Relaxed surfaces of CdCa4Bi9SbO30 (P3)

Miller indices refer to the conventional cell with roughly a = 5.5 Å, c = 24.5 Å. A slab's termination, or an adsorbate's site, needn't be the most stable one. Unless it was free, the lattice is the bulk crystal's, which may come from another functional.

A (0001) slab (36 Bi, 16 Ca, 4 Cd, 120 O and 4 Sb atoms), relaxed in r2SCAN+rVV10 with the first 94 atoms held:
180
Lattice="5.4956 0 0 0 9.5187 0 0 0 64.0713" pbc="T T F"
Bi 2.748 1.586 19.716
Bi 0 3.173 19.699
Bi 0 6.346 19.716
Bi 2.748 7.932 19.699
O 0.985 1.714 20.854
O 3.739 3.049 20.854
O 0.771 4.756 20.854
O 3.733 6.473 20.854
O 0.992 7.809 20.854
O 3.519 9.515 20.854
Ca 0 0 22.194
Ca 2.748 4.759 22.194
O 1.976 0 23.532
O 4.507 1.711 23.532
O 1.76 3.048 23.532
O 4.724 4.76 23.532
O 1.759 6.471 23.532
O 4.508 7.807 23.532
Bi 2.748 1.586 24.68
Bi 0 3.173 24.678
Bi 0 6.346 24.68
Bi 2.748 7.932 24.678
O 3.521 0 25.825
O 0.987 1.71 25.825
O 3.735 3.05 25.825
O 0.773 4.759 25.825
O 3.735 6.469 25.825
O 0.987 7.809 25.825
Ca 0 0 27.168
Ca 2.748 4.759 27.168
O 1.982 -0.001 28.501
O 4.505 1.717 28.501
O 1.756 3.043 28.501
O 4.73 4.759 28.501
O 1.757 6.476 28.501
O 4.504 7.802 28.501
Bi 2.748 1.586 29.648
Bi 0 6.346 29.648
Bi 0 3.173 29.651
Bi 2.748 7.932 29.651
O 3.547 0.001 30.783
O 0.975 1.687 30.783
O 3.722 3.071 30.783
O 0.799 4.76 30.783
O 3.723 6.447 30.783
O 0.974 7.83 30.783
Cd 0 0 32.036
Cd 2.748 4.759 32.036
O 4.524 1.691 33.288
O 1.769 3.073 33.288
O 4.698 4.755 33.288
O 1.777 6.451 33.288
O 4.516 7.832 33.288
O 1.95 9.514 33.288
Bi 2.748 1.586 34.411
Bi 0 3.173 34.431
Bi 0 6.346 34.411
Bi 2.748 7.932 34.431
O 3.518 0.006 35.568
O 0.994 1.71 35.568
O 3.732 3.044 35.568
O 0.77 4.765 35.568
O 3.742 6.469 35.568
O 0.984 7.803 35.568
Ca 0 0 36.909
Ca 2.748 4.759 36.909
O 4.553 1.778 38.229
O 1.679 3.054 38.229
O 4.759 4.686 38.229
O 1.806 6.538 38.229
O 4.427 7.814 38.229
O 2.011 9.445 38.229
Bi 2.748 1.586 39.326
Sb 0 3.173 39.326
Bi 0 6.346 39.326
Sb 2.748 7.932 39.326
O 0.943 1.779 40.423
O 3.817 3.053 40.423
O 0.735 4.686 40.423
O 3.691 6.539 40.423
O 1.07 7.812 40.423
O 3.483 9.446 40.423
Ca 0 0 41.742
Ca 2.748 4.759 41.742
O 1.971 0.005 43.088
O 4.506 1.705 43.088
O 1.767 3.05 43.088
O 4.719 4.764 43.088
O 1.758 6.464 43.088
O 4.514 7.809 43.088
Bi 2.748 1.586 44.241
Bi 0 3.173 44.225
Bi 0 6.346 44.241
Bi 2.748 7.932 44.225
Cd 0.025 9.516 8.445
O 2.129 9.516 8.637
O 4.449 1.802 8.66
O 1.684 2.929 8.69
O 1.691 6.596 8.687
O 4.44 7.717 8.657
O 4.745 4.752 8.756
Bi 2.733 1.628 9.871
Bi 0.011 3.211 9.87
Bi 0.011 6.306 9.85
Bi 2.733 7.89 9.886
O 3.598 0.003 10.918
O 0.918 1.599 10.957
O 3.746 3.031 11.047
O 3.755 6.48 11.043
O 0.908 7.915 10.952
O 0.818 4.766 11.064
Ca 5.475 -0.001 12.409
Ca 2.768 4.759 12.372
O 4.551 1.78 13.709
O 1.675 3.043 13.693
O 4.759 4.685 13.707
O 1.799 6.549 13.69
O 4.424 7.81 13.706
O 2.028 9.447 13.69
Bi 2.747 1.588 14.803
Sb 0.001 3.173 14.799
Bi 0 6.344 14.796
Sb 2.746 7.932 14.797
O 0.941 1.778 15.897
O 3.818 3.056 15.898
O 0.743 4.686 15.892
O 3.688 6.536 15.893
O 1.067 7.815 15.892
O 3.48 9.444 15.898
Ca 5.494 -0.001 17.217
Ca 2.749 4.76 17.215
O 1.97 0.005 18.563
O 4.506 1.704 18.563
O 1.767 3.05 18.563
O 4.719 4.764 18.562
O 1.758 6.464 18.562
O 4.514 7.809 18.562
O 0.985 1.714 45.381
O 3.74 3.049 45.38
O 0.772 4.756 45.38
O 3.733 6.473 45.38
O 0.992 7.809 45.381
O 3.518 9.515 45.381
Ca 5.494 0 46.718
Ca 2.75 4.759 46.717
O 1.968 0 48.062
O 4.509 1.708 48.059
O 1.764 3.05 48.06
O 4.728 4.76 48.056
O 1.763 6.467 48.06
O 4.51 7.81 48.059
Bi 2.748 1.585 49.207
Bi 0.002 3.172 49.203
Bi 0.003 6.347 49.205
Bi 2.748 7.933 49.206
O 3.523 -0.001 50.347
O 3.739 3.046 50.347
O 3.739 6.473 50.347
O 0.993 1.721 50.364
O 0.757 4.759 50.366
O 0.994 7.797 50.364
Ca 5.476 0 51.703
Ca 2.771 4.759 51.666
O 1.936 0 53.004
O 4.492 1.729 53.024
O 4.492 7.789 53.024
O 1.834 3.155 53.115
O 1.833 6.363 53.115
O 4.65 4.759 53.153
Bi 2.738 1.547 54.209
Bi 0.016 3.131 54.193
Bi 0.016 6.387 54.194
Bi 2.738 7.971 54.209
O 3.502 0 55.313
O 1.061 1.831 55.382
O 3.799 2.958 55.413
O 0.621 4.759 55.436
O 3.799 6.56 55.413
O 1.061 7.687 55.382
Cd 2.724 4.759 55.631
